Relaxed structures from a DFT study of Zn substituting for Ni at the Σ3 (112)[1-10] symmetric tilt grain boundary in CsCl-type NiAl

They can include metastable forms and reference structures, such as a clean host or a free molecule. Learned potentials proposed many of the starting structures, and made any amorphous part.

A periodic cell (Al64Ni63Zn), relaxed in r2SCAN:
128
Lattice="11.455 0 0 0 11.455 0 0 0 11.455" pbc="T T T"
Ni 2.849 0 0
Ni 5.726 0 0.001
Ni 8.603 0 0.001
Zn 11.454 0 0
Ni 2.866 2.868 0.001
Ni 5.726 2.864 0.001
Ni 8.586 2.867 0.001
Ni 11.454 2.852 0.001
Ni 2.862 5.728 0
Ni 5.726 5.728 0.001
Ni 8.59 5.728 0.001
Ni 11.454 5.728 0.001
Ni 2.866 8.588 0.001
Ni 5.726 8.592 0.001
Ni 8.586 8.588 0.001
Ni 11.453 8.604 0.001
Al 4.298 1.433 1.434
Al 7.154 1.434 1.434
Al 1.432 4.3 1.434
Al 4.296 4.298 1.432
Al 7.155 4.298 1.431
Al 10.02 4.3 1.434
Al 1.432 7.156 1.434
Al 4.297 7.157 1.431
Al 7.155 7.157 1.432
Al 10.02 7.156 1.434
Al 4.298 10.022 1.434
Al 7.154 10.022 1.434
Al 1.475 1.476 1.477
Al 9.977 1.477 1.477
Al 1.475 9.979 1.477
Al 9.977 9.979 1.477
Ni 2.866 0 2.869
Ni 5.726 0 2.864
Ni 8.586 0 2.868
Ni 11.453 0 2.853
Ni 2.883 2.885 2.885
Ni 5.726 2.868 2.868
Ni 8.569 2.885 2.885
Ni 11.454 2.868 2.868
Ni 2.866 5.728 2.868
Ni 5.726 5.728 2.862
Ni 8.586 5.728 2.868
Ni 11.453 5.728 2.864
Ni 2.883 8.571 2.885
Ni 5.726 8.588 2.868
Ni 8.569 8.571 2.886
Ni 11.454 8.588 2.869
Al 1.432 1.434 4.301
Al 4.297 1.431 4.299
Al 7.155 1.431 4.299
Al 10.02 1.434 4.301
Al 1.429 4.298 4.299
Al 4.3 4.301 4.302
Al 7.152 4.302 4.302
Al 10.023 4.298 4.299
Al 1.429 7.157 4.299
Al 4.3 7.154 4.302
Al 7.152 7.154 4.302
Al 10.022 7.157 4.299
Al 1.432 10.022 4.301
Al 4.297 10.024 4.299
Al 7.155 10.024 4.299
Al 10.02 10.022 4.301
Ni 2.862 0 5.728
Ni 5.726 0 5.728
Ni 8.59 0 5.728
Ni 11.453 0 5.728
Ni 2.866 2.868 5.728
Ni 5.726 2.862 5.728
Ni 8.586 2.868 5.728
Ni 11.453 2.864 5.728
Ni 2.861 5.728 5.728
Ni 5.726 5.728 5.728
Ni 8.591 5.728 5.728
Ni 11.454 5.728 5.728
Ni 2.866 8.588 5.728
Ni 5.726 8.593 5.728
Ni 8.586 8.588 5.728
Ni 11.454 8.592 5.728
Al 1.432 1.434 7.156
Al 4.297 1.431 7.157
Al 7.155 1.431 7.158
Al 10.02 1.434 7.156
Al 1.43 4.298 7.157
Al 4.3 4.302 7.154
Al 7.152 4.302 7.154
Al 10.023 4.298 7.157
Al 1.429 7.157 7.157
Al 4.3 7.154 7.154
Al 7.152 7.154 7.154
Al 10.023 7.157 7.157
Al 1.432 10.022 7.156
Al 4.297 10.024 7.157
Al 7.155 10.024 7.157
Al 10.02 10.022 7.156
Ni 2.866 0 8.588
Ni 5.726 0 8.592
Ni 8.586 0 8.588
Ni 11.454 0 8.604
Ni 2.883 2.885 8.571
Ni 5.726 2.868 8.589
Ni 8.569 2.885 8.571
Ni 11.453 2.868 8.588
Ni 2.866 5.728 8.588
Ni 5.726 5.728 8.594
Ni 8.586 5.728 8.588
Ni 11.454 5.728 8.592
Ni 2.883 8.571 8.571
Ni 5.726 8.588 8.588
Ni 8.569 8.571 8.571
Ni 11.453 8.588 8.588
Al 4.298 1.433 10.023
Al 7.154 1.433 10.023
Al 1.475 1.477 9.979
Al 9.977 1.476 9.979
Al 1.432 4.3 10.022
Al 4.297 4.298 10.025
Al 7.155 4.298 10.025
Al 10.02 4.3 10.022
Al 1.432 7.156 10.022
Al 4.297 7.157 10.025
Al 7.156 7.157 10.025
Al 10.02 7.156 10.022
Al 1.475 9.979 9.979
Al 4.298 10.022 10.023
Al 7.154 10.022 10.023
Al 9.977 9.979 9.979

A periodic cell (Al88Ni87Zn), relaxed in r2SCAN with the first 24 atoms held:
176
Lattice="8.0999 4.9602 0 -8.0999 4.9602 0 0 0 25.9508" pbc="T T T"
Al -1.013 0.835 0
Ni -5.063 3.319 0
Ni -1.013 3.319 0
Ni 3.037 3.319 0
Al -5.063 5.794 0
Al -1.012 5.795 0
Al 3.037 5.795 0
Ni -1.012 8.279 0
Al -3.038 2.48 1.306
Al 1.012 2.48 1.306
Ni -7.088 4.926 1.26
Ni -3.038 4.926 1.26
Ni 1.012 4.926 1.26
Ni 5.063 4.926 1.26
Al -3.037 7.44 1.306
Al 1.012 7.44 1.306
Al -3.038 2.48 24.645
Al 1.012 2.48 24.645
Al -3.037 7.44 24.645
Al 1.012 7.44 24.645
Ni -7.088 4.926 24.691
Ni -3.038 4.926 24.691
Ni 1.012 4.926 24.691
Ni 5.063 4.926 24.691
Ni -1.013 1.646 2.352
Al -5.063 4.139 2.382
Al -1.013 4.138 2.381
Al 3.037 4.138 2.381
Ni -5.063 6.608 2.352
Ni -1.013 6.607 2.353
Ni 3.036 6.608 2.352
Al -1.012 9.097 2.381
Al 1.012 0.83 3.557
Ni -3.039 3.329 3.58
Ni 1.013 3.328 3.58
Ni 5.063 3.327 3.58
Al -3.039 5.792 3.56
Al 1.012 5.792 3.56
Al 5.061 5.791 3.557
Ni 1.012 8.287 3.581
Al -1.013 2.49 4.714
Al 3.038 2.494 4.723
Ni -5.064 4.979 4.73
Ni -1.014 4.973 4.73
Ni 3.037 4.979 4.73
Ni 7.086 4.973 4.729
Al -1.013 7.45 4.72
Al 3.036 7.454 4.723
Ni 1.011 1.68 5.874
Al -3.04 4.154 5.906
Al 1.013 4.154 5.906
Al 5.059 4.152 5.905
Ni -3.037 6.64 5.882
Ni 1.009 6.641 5.882
Ni 5.062 6.639 5.874
Al 1.014 9.112 5.905
Al -1.014 0.831 7.055
Ni -5.06 3.307 7.089
Ni -1.013 3.296 7.062
Ni 3.034 3.307 7.089
Al -5.062 5.794 7.057
Al -1.014 5.796 7.063
Al 3.036 5.794 7.057
Ni -1.013 8.271 7.075
Al -3.034 2.493 8.24
Al 1.007 2.493 8.24
Ni -7.089 4.971 8.229
Ni -3.037 4.971 8.238
Ni 1.01 4.971 8.238
Ni 5.062 4.971 8.229
Al -3.035 7.454 8.243
Al 1.008 7.454 8.244
Ni -1.014 1.648 9.384
Al -5.064 4.146 9.407
Al -1.013 4.129 9.37
Al 3.037 4.146 9.407
Ni -5.085 6.618 9.38
Ni -1.014 6.597 9.419
Ni 3.058 6.618 9.38
Al -1.013 9.107 9.397
Al 1.013 0.832 10.582
Ni -3.027 3.334 10.629
Ni 1 3.335 10.63
Ni 5.051 3.325 10.62
Al -3.09 5.816 10.553
Al 1.063 5.816 10.554
Al 5.061 5.792 10.582
Ni 1.022 8.286 10.621
Al -1.014 2.426 11.664
Al 3.031 2.486 11.669
Ni -5.069 5 11.714
Ni 3.043 5 11.714
Ni 7.087 5.006 11.708
Al 3.042 7.446 11.669
Al -1.013 7.551 11.664
Zn -1.013 5.03 11.848
Ni 1.011 1.645 12.972
Al -3.124 4.102 13.022
Al 1.098 4.102 13.022
Al 5.058 4.131 12.98
Ni -3.035 6.596 12.963
Ni 1.007 6.596 12.963
Ni 5.06 6.605 12.972
Al 1.015 9.092 12.98
Ni 7.086 5.007 14.231
Al -1.014 2.496 14.28
Al 3.042 2.483 14.292
Ni -5.084 5.006 14.253
Ni -1.014 4.992 14.259
Ni 3.056 5.007 14.253
Al -1.014 7.449 14.281
Al 3.029 7.443 14.292
Ni 5.064 3.323 15.332
Ni 1.007 8.283 15.333
Al 1.003 0.833 15.368
Ni -3.04 3.319 15.354
Ni 1.011 3.318 15.354
Al -3.042 5.792 15.364
Al 1.015 5.792 15.363
Al 5.07 5.794 15.368
Al -5.068 4.138 16.547
Al 3.041 4.138 16.546
Al -1.014 9.101 16.538
Ni -1.014 1.646 16.561
Al -1.014 4.138 16.555
Ni -5.066 6.599 16.565
Ni -1.014 6.603 16.554
Ni 3.038 6.599 16.565
Al -3.039 2.48 17.713
Al 1.011 2.481 17.713
Ni -7.091 4.958 17.718
Ni -3.042 4.958 17.716
Ni 1.015 4.958 17.716
Ni 5.065 4.958 17.718
Al -3.037 7.441 17.704
Al 1.01 7.441 17.704
Al -1.014 0.825 18.892
Ni -5.066 3.293 18.864
Ni -1.013 3.296 18.87
Ni 3.04 3.294 18.864
Al -5.065 5.782 18.892
Al -1.014 5.785 18.889
Al 3.038 5.782 18.893
Ni -1.013 8.257 18.861
Al -3.039 4.144 20.044
Al 1.013 4.144 20.044
Al 5.063 4.144 20.045
Al 1.01 9.104 20.045
Ni 1.011 1.671 20.075
Ni -3.039 6.631 20.069
Ni 1.011 6.631 20.069
Ni 5.061 6.631 20.075
Al -1.014 2.487 21.23
Al 3.037 2.487 21.229
Ni -5.064 4.971 21.22
Ni -1.014 4.972 21.218
Ni 3.037 4.971 21.221
Ni 7.086 4.971 21.22
Al -1.013 7.447 21.227
Al 3.036 7.447 21.229
Al 1.012 0.828 22.393
Ni -3.039 3.325 22.371
Ni 1.013 3.325 22.37
Ni 5.062 3.324 22.371
Al -3.038 5.788 22.391
Al 1.012 5.788 22.392
Al 5.062 5.788 22.393
Ni 1.012 8.284 22.37
Ni -1.013 1.646 23.599
Al -5.063 4.137 23.569
Al -1.013 4.137 23.568
Al 3.037 4.137 23.569
Ni -5.062 6.606 23.599
Ni -1.013 6.606 23.598
Ni 3.037 6.606 23.599
Al -1.013 9.097 23.568

A periodic cell (Al88Ni87Zn), relaxed in r2SCAN with the first 24 atoms held:
176
Lattice="8.0999 4.9602 0 -8.0999 4.9602 0 0 0 25.9508" pbc="T T T"
Al -1.013 0.835 0
Ni -5.063 3.319 0
Ni -1.013 3.319 0
Ni 3.037 3.319 0
Al -5.063 5.794 0
Al -1.012 5.795 0
Al 3.037 5.795 0
Ni -1.012 8.279 0
Al -3.038 2.48 1.306
Al 1.012 2.48 1.306
Ni -7.088 4.926 1.26
Ni -3.038 4.926 1.26
Ni 1.012 4.926 1.26
Ni 5.063 4.926 1.26
Al -3.037 7.44 1.306
Al 1.012 7.44 1.306
Al -3.038 2.48 24.645
Al 1.012 2.48 24.645
Al -3.037 7.44 24.645
Al 1.012 7.44 24.645
Ni -7.088 4.926 24.691
Ni -3.038 4.926 24.691
Ni 1.012 4.926 24.691
Ni 5.063 4.926 24.691
Ni -1.014 1.647 2.35
Ni 3.037 6.607 2.35
Al -5.064 4.138 2.379
Al -1.012 4.138 2.379
Al 3.037 4.138 2.381
Ni -5.064 6.608 2.351
Ni -1.013 6.608 2.352
Al -1.013 9.098 2.382
Al 1.01 0.833 3.557
Ni -3.038 3.325 3.574
Ni 1.012 3.33 3.579
Ni 5.062 3.325 3.581
Al -3.038 5.79 3.555
Al 1.013 5.793 3.557
Al 5.062 5.789 3.556
Ni 1.013 8.29 3.579
Al -1.013 2.492 4.717
Al 3.035 2.493 4.722
Ni -5.067 4.978 4.723
Ni -1.01 4.978 4.723
Ni 3.037 4.977 4.729
Ni 7.086 4.977 4.729
Al -1.012 7.453 4.722
Al 3.037 7.452 4.717
Ni 1.008 1.682 5.877
Al -3.038 4.146 5.885
Al 5.062 4.148 5.904
Al 1.013 4.153 5.906
Ni -3.038 6.635 5.872
Ni 1.015 6.642 5.877
Ni 5.062 6.633 5.874
Al 1.011 9.114 5.906
Al -1.011 0.832 7.058
Ni -5.06 3.303 7.076
Ni -1.016 3.304 7.076
Ni 3.035 3.305 7.089
Al -5.068 5.794 7.052
Al -1.009 5.795 7.052
Al 3.035 5.792 7.058
Ni -1.012 8.266 7.089
Al -3.038 2.487 8.235
Al 1.008 2.492 8.241
Ni -7.085 4.971 8.236
Ni -3.038 4.956 8.18
Ni 1.009 4.971 8.236
Ni 5.062 4.972 8.224
Al -3.038 7.455 8.236
Al 1.016 7.453 8.241
Ni -1.019 1.651 9.391
Al -5.055 4.148 9.395
Al -1.021 4.148 9.395
Al 3.039 4.15 9.405
Ni -5.068 6.614 9.387
Ni -1.009 6.614 9.387
Ni 3.041 6.611 9.392
Al -1.015 9.111 9.405
Al -3.038 5.769 10.48
Al 1.012 0.84 10.586
Ni -3.038 3.313 10.604
Ni 0.981 3.343 10.602
Ni 5.062 3.3 10.639
Al 1.012 5.801 10.587
Al 5.062 5.783 10.581
Ni 1.043 8.303 10.601
Al 2.97 2.528 11.642
Al -0.946 7.488 11.642
Al -1.017 2.493 11.666
Ni -5.027 5.032 11.701
Ni -1.048 5.032 11.702
Ni 3.034 5.005 11.714
Ni 7.091 5.006 11.714
Al 3.04 7.453 11.666
Ni 1 1.664 12.974
Al -3.038 4.022 12.975
Al 0.978 4.153 12.975
Al 5.062 4.166 12.975
Zn -3.039 6.51 12.975
Ni 1.021 6.623 12.974
Ni 5.06 6.586 12.974
Al 1.046 9.113 12.975
Ni -5.028 5.03 14.247
Ni -1.049 5.03 14.247
Ni 3.033 5.003 14.234
Ni 7.09 5.003 14.234
Al -1.018 2.491 14.285
Al 2.968 2.525 14.309
Al -0.947 7.486 14.308
Al 3.039 7.451 14.284
Ni -3.039 3.311 15.347
Ni 0.98 3.342 15.349
Ni 5.061 3.299 15.31
Ni 1.041 8.302 15.349
Al 1.011 0.839 15.363
Al 1.012 5.799 15.363
Al 5.061 5.781 15.368
Al -3.038 5.768 15.47
Al 3.038 4.149 16.544
Al -1.015 9.11 16.544
Ni -1.019 1.651 16.559
Al -5.056 4.147 16.555
Al -1.022 4.147 16.555
Ni -5.069 6.613 16.564
Ni -1.009 6.614 16.564
Ni 3.041 6.611 16.559
Al -3.039 2.486 17.715
Al 1.007 2.492 17.709
Ni -7.085 4.97 17.714
Ni 1.009 4.97 17.714
Ni 5.061 4.971 17.727
Al -3.039 7.454 17.714
Al 1.016 7.452 17.709
Ni -3.039 4.955 17.771
Al -1.012 0.831 18.892
Ni -5.061 3.302 18.875
Ni -1.016 3.302 18.875
Ni 3.035 3.305 18.862
Al -5.068 5.794 18.898
Al -1.009 5.794 18.898
Al 3.035 5.791 18.892
Ni -1.012 8.265 18.861
Al 5.061 4.146 20.047
Al 1.012 4.152 20.045
Al 1.011 9.112 20.044
Ni 1.008 1.681 20.073
Al -3.039 4.144 20.066
Ni -3.039 6.634 20.078
Ni 1.015 6.641 20.073
Ni 5.061 6.631 20.076
Al -1.014 2.491 21.234
Al 3.035 2.492 21.229
Ni -5.067 4.976 21.227
Ni -1.01 4.977 21.227
Ni 3.037 4.976 21.221
Ni 7.086 4.976 21.221
Al -1.012 7.452 21.229
Al 3.037 7.45 21.234
Al 1.01 0.832 22.393
Ni -3.038 3.324 22.376
Ni 1.012 3.329 22.371
Ni 5.062 3.324 22.369
Al -3.038 5.79 22.396
Al 1.014 5.792 22.393
Al 5.062 5.788 22.395
Ni 1.012 8.289 22.371
Ni -1.013 1.647 23.601
Al -5.064 4.138 23.571
Al -1.013 4.138 23.571
Al 3.037 4.137 23.569
Ni -5.063 6.607 23.599
Ni -1.012 6.607 23.599
Ni 3.038 6.607 23.601
Al -1.013 9.098 23.569

A periodic cell (Al88Ni87Zn), relaxed in r2SCAN with the first 24 atoms held:
176
Lattice="8.0999 4.9602 0 -8.0999 4.9602 0 0 0 25.9508" pbc="T T T"
Al -1.013 0.835 0
Ni -5.063 3.319 0
Ni -1.013 3.319 0
Ni 3.037 3.319 0
Al -5.063 5.794 0
Al -1.012 5.795 0
Al 3.037 5.795 0
Ni -1.012 8.279 0
Al -3.038 2.48 1.306
Al 1.012 2.48 1.306
Ni -7.088 4.926 1.26
Ni -3.038 4.926 1.26
Ni 1.012 4.926 1.26
Ni 5.063 4.926 1.26
Al -3.037 7.44 1.306
Al 1.012 7.44 1.306
Al -3.038 2.48 24.645
Al 1.012 2.48 24.645
Al -3.037 7.44 24.645
Al 1.012 7.44 24.645
Ni -7.088 4.926 24.691
Ni -3.038 4.926 24.691
Ni 1.012 4.926 24.691
Ni 5.063 4.926 24.691
Ni -5.064 6.607 2.348
Ni -1.013 6.606 2.349
Ni -1.014 1.646 2.353
Al -5.063 4.136 2.38
Al -1.013 4.136 2.38
Al 3.036 4.138 2.382
Ni 3.037 6.607 2.353
Al -1.012 9.098 2.382
Al -3.039 5.785 3.548
Al 1.012 0.83 3.559
Ni -3.038 3.32 3.584
Ni 1.009 3.327 3.58
Ni 5.062 3.324 3.577
Al 1.012 5.79 3.559
Al 5.062 5.787 3.559
Ni 1.015 8.287 3.58
Al -1.012 2.489 4.724
Al 3.034 2.491 4.718
Ni -5.06 4.974 4.725
Ni -1.017 4.974 4.725
Ni 3.035 4.973 4.732
Ni 7.088 4.974 4.733
Al 3.036 7.449 4.724
Al -1.011 7.451 4.718
Ni -3.039 6.627 5.847
Ni 1.016 1.677 5.88
Al -3.039 4.146 5.906
Al 1.007 4.148 5.903
Al 5.061 4.148 5.902
Ni 1.007 6.638 5.88
Ni 5.061 6.633 5.882
Al 1.016 9.108 5.903
Al -1.011 0.831 7.059
Ni -5.06 3.302 7.092
Ni -1.017 3.303 7.092
Ni 3.033 3.303 7.084
Al -5.057 5.789 7.054
Al -1.021 5.789 7.054
Al 3.034 5.791 7.058
Ni -1.009 8.264 7.084
Al -3.039 2.485 8.246
Al 1.009 2.484 8.245
Ni -7.063 4.972 8.221
Ni -3.038 4.96 8.237
Ni 0.986 4.972 8.221
Ni 5.062 4.959 8.235
Al -3.039 7.424 8.185
Al 1.014 7.444 8.245
Ni -1.01 1.642 9.394
Al -5.062 4.134 9.412
Al -1.014 4.134 9.412
Al 2.977 4.154 9.379
Ni -5.058 6.604 9.398
Ni -1.021 6.604 9.399
Ni 3.032 6.602 9.394
Al -0.953 9.115 9.379
Al 1.006 0.819 10.594
Ni -3.038 3.319 10.636
Ni 1.001 3.312 10.624
Zn 5.062 3.342 10.637
Al -3.038 5.733 10.594
Al 1.017 5.779 10.594
Al 5.062 5.862 10.586
Ni 1.023 8.271 10.625
Al 2.968 2.44 11.707
Al -1.011 2.471 11.682
Ni -5.066 4.979 11.713
Ni -1.009 4.979 11.713
Ni 3.061 4.967 11.709
Ni 7.064 4.967 11.709
Al -0.945 7.401 11.707
Al 3.034 7.431 11.682
Ni 0.989 1.642 12.998
Al -3.038 4.137 12.989
Al 1.01 4.133 12.983
Ni -3.04 6.618 12.974
Ni 1.031 6.602 12.998
Ni 5.06 6.611 12.982
Al 1.013 9.094 12.983
Al 5.061 4.155 13.066
Ni -5.064 5.02 14.241
Ni -1.014 5.021 14.241
Ni 3.026 5.023 14.243
Ni 7.096 5.023 14.243
Al -1.018 2.507 14.293
Al 3.039 2.506 14.299
Al -1.018 7.467 14.299
Al 3.039 7.467 14.293
Ni -3.039 3.333 15.342
Ni 1.01 3.334 15.338
Ni 1.011 8.294 15.338
Al 1.014 0.843 15.375
Ni 5.06 3.326 15.371
Al -3.039 5.799 15.37
Al 1.008 5.803 15.375
Al 5.061 5.805 15.379
Al -5.064 4.153 16.545
Al -1.014 4.154 16.545
Al 3.033 4.155 16.549
Al -1.01 9.116 16.549
Ni -1.012 1.658 16.567
Ni -5.061 6.616 16.568
Ni -1.018 6.617 16.568
Ni 3.034 6.618 16.568
Al -3.039 2.492 17.711
Al 1.012 2.494 17.71
Ni -7.085 4.971 17.721
Ni -3.039 4.968 17.722
Ni 1.009 4.971 17.722
Ni 5.062 4.968 17.725
Al -3.039 7.45 17.721
Al 1.01 7.455 17.71
Al -1.012 0.834 18.894
Ni -5.063 3.306 18.865
Ni -1.013 3.306 18.865
Ni 3.035 3.306 18.869
Al -5.063 5.794 18.895
Al -1.014 5.794 18.895
Al 3.035 5.794 18.894
Ni -1.012 8.267 18.869
Al -3.039 4.151 20.047
Al 1.01 4.153 20.047
Al 5.061 4.151 20.049
Al 1.012 9.113 20.047
Ni 1.012 1.681 20.075
Ni -3.039 6.638 20.078
Ni 1.011 6.641 20.074
Ni 5.061 6.639 20.073
Al -1.014 2.493 21.23
Al 3.036 2.493 21.232
Ni -5.063 4.977 21.222
Ni -1.015 4.978 21.222
Ni 3.036 4.978 21.221
Ni 7.087 4.978 21.221
Al -1.013 7.453 21.231
Al 3.037 7.453 21.23
Al 1.012 0.832 22.393
Ni -3.038 3.328 22.372
Ni 1.012 3.329 22.371
Ni 5.062 3.328 22.372
Al -3.038 5.791 22.395
Al 1.012 5.792 22.393
Al 5.062 5.792 22.393
Ni 1.012 8.289 22.372
Ni -1.013 1.647 23.599
Al -5.063 4.138 23.57
Al -1.013 4.138 23.57
Al 3.037 4.138 23.57
Ni -5.063 6.608 23.6
Ni -1.013 6.607 23.599
Ni 3.037 6.608 23.599
Al -1.013 9.099 23.569

A periodic cell (Al88Ni87Zn), relaxed in r2SCAN with the first 24 atoms held:
176
Lattice="8.0999 4.9602 0 -8.0999 4.9602 0 0 0 25.9508" pbc="T T T"
Al -1.013 0.835 0
Ni -5.063 3.319 0
Ni -1.013 3.319 0
Ni 3.037 3.319 0
Al -5.063 5.794 0
Al -1.012 5.795 0
Al 3.037 5.795 0
Ni -1.012 8.279 0
Al -3.038 2.48 1.306
Al 1.012 2.48 1.306
Ni -7.088 4.926 1.26
Ni -3.038 4.926 1.26
Ni 1.012 4.926 1.26
Ni 5.063 4.926 1.26
Al -3.037 7.44 1.306
Al 1.012 7.44 1.306
Al -3.038 2.48 24.645
Al 1.012 2.48 24.645
Al -3.037 7.44 24.645
Al 1.012 7.44 24.645
Ni -7.088 4.926 24.691
Ni -3.038 4.926 24.691
Ni 1.012 4.926 24.691
Ni 5.063 4.926 24.691
Ni -1.013 6.604 2.35
Ni -1.014 1.642 2.356
Al -5.063 4.141 2.382
Al -1.013 4.133 2.369
Al 3.037 4.141 2.382
Ni -5.065 6.611 2.352
Ni 3.038 6.611 2.353
Al -1.013 9.097 2.381
Al 1.014 0.834 3.559
Ni -3.035 3.33 3.577
Ni 1.009 3.331 3.577
Ni 5.061 3.331 3.582
Al -3.042 5.796 3.555
Al 1.015 5.796 3.555
Al 5.06 5.794 3.56
Ni 1.013 8.291 3.582
Al -1.014 2.494 4.721
Al 3.033 2.499 4.72
Ni -5.06 4.985 4.733
Ni -1.014 4.97 4.69
Ni 3.033 4.986 4.732
Ni 7.086 4.981 4.728
Al -1.013 7.458 4.716
Al 3.04 7.459 4.721
Ni 1.008 1.687 5.882
Al -3.033 4.159 5.901
Al 1.006 4.159 5.901
Al 5.06 4.161 5.905
Ni 5.065 6.647 5.882
Ni -3.043 6.651 5.874
Ni 1.015 6.651 5.874
Al 1.013 9.121 5.905
Al -1.014 5.771 6.985
Al -1.013 0.832 7.06
Ni -5.037 3.325 7.077
Ni -1.013 3.303 7.087
Ni 3.011 3.326 7.076
Al -5.064 5.801 7.062
Al 3.037 5.801 7.062
Ni -1.013 8.258 7.092
Al -3.04 2.491 8.248
Al 1.013 2.491 8.248
Ni -7.085 4.972 8.238
Ni -3.025 4.981 8.242
Ni 0.999 4.981 8.242
Ni 5.058 4.972 8.238
Al -3.098 7.477 8.215
Al 1.072 7.477 8.216
Ni -1.014 1.644 9.398
Al -5.06 4.147 9.417
Al -1.013 4.071 9.415
Al 3.035 4.147 9.417
Ni -5.069 6.609 9.4
Zn -1.014 6.588 9.386
Ni 3.042 6.609 9.4
Al -1.013 9.155 9.415
Al 1.012 0.834 10.596
Ni -3.04 3.319 10.629
Ni 1.015 3.32 10.629
Ni 5.068 3.316 10.628
Al -3.096 5.772 10.634
Al 1.069 5.772 10.634
Al 5.062 5.794 10.596
Ni 1.007 8.277 10.629
Al -1.013 2.49 11.683
Al 3.035 2.487 11.681
Ni -5.091 4.989 11.736
Ni -1.013 5.013 11.7
Ni 3.064 4.989 11.735
Ni 7.087 5.006 11.72
Al 3.039 7.447 11.681
Al -1.013 7.479 11.744
Ni 1.007 1.651 12.98
Al -3.037 4.134 12.987
Al 1.01 4.134 12.987
Al 5.063 4.136 12.992
Ni -3.038 6.612 12.99
Ni 1.008 6.612 12.99
Ni 5.063 6.611 12.98
Al 1.01 9.097 12.992
Ni -5.061 5.009 14.249
Ni -1.014 5.005 14.239
Ni 3.032 5.009 14.249
Ni 7.086 5.002 14.243
Al -1.015 2.491 14.291
Al 3.034 2.494 14.291
Al -1.014 7.448 14.323
Al 3.037 7.454 14.291
Ni -3.038 3.323 15.34
Ni 1.009 3.323 15.34
Ni 5.057 3.325 15.344
Ni 1.014 8.285 15.344
Al 1.011 0.834 15.368
Al -3.038 5.793 15.372
Al 1.01 5.793 15.372
Al 5.061 5.794 15.368
Al -5.062 4.145 16.546
Al -1.014 4.142 16.544
Al 3.035 4.145 16.546
Al -1.014 9.105 16.549
Ni -1.014 1.647 16.565
Ni -5.064 6.608 16.566
Ni -1.014 6.602 16.579
Ni 3.036 6.608 16.566
Al -3.038 2.484 17.709
Al 1.011 2.484 17.709
Ni -7.088 4.961 17.72
Ni -3.037 4.96 17.72
Ni 1.01 4.96 17.72
Ni 5.061 4.961 17.719
Al -3.04 7.444 17.712
Al 1.012 7.445 17.712
Al -1.014 0.826 18.893
Ni -5.062 3.299 18.864
Ni -1.013 3.298 18.866
Ni 3.035 3.299 18.865
Al -5.063 5.787 18.893
Al -1.014 5.785 18.898
Al 3.036 5.787 18.893
Ni -1.013 8.258 18.868
Al -3.038 4.146 20.046
Al 1.011 4.146 20.047
Al 5.061 4.147 20.046
Al 1.012 9.107 20.046
Ni 1.011 1.674 20.073
Ni -3.04 6.635 20.076
Ni 1.012 6.635 20.076
Ni 5.061 6.635 20.074
Al -1.013 2.488 21.23
Al 3.036 2.489 21.23
Ni -5.063 4.974 21.221
Ni -1.014 4.972 21.223
Ni 3.036 4.974 21.221
Ni 7.086 4.973 21.219
Al -1.013 7.449 21.231
Al 3.037 7.449 21.23
Al 1.012 0.829 22.393
Ni -3.038 3.326 22.372
Ni 1.012 3.326 22.372
Ni 5.062 3.326 22.371
Al -3.038 5.789 22.394
Al 1.012 5.789 22.394
Al 5.062 5.789 22.393
Ni 1.012 8.286 22.371
Ni -1.013 1.646 23.6
Al -5.063 4.137 23.569
Al -1.013 4.137 23.569
Al 3.037 4.137 23.57
Ni -5.063 6.607 23.599
Ni -1.013 6.606 23.6
Ni 3.037 6.607 23.599
Al -1.013 9.097 23.569
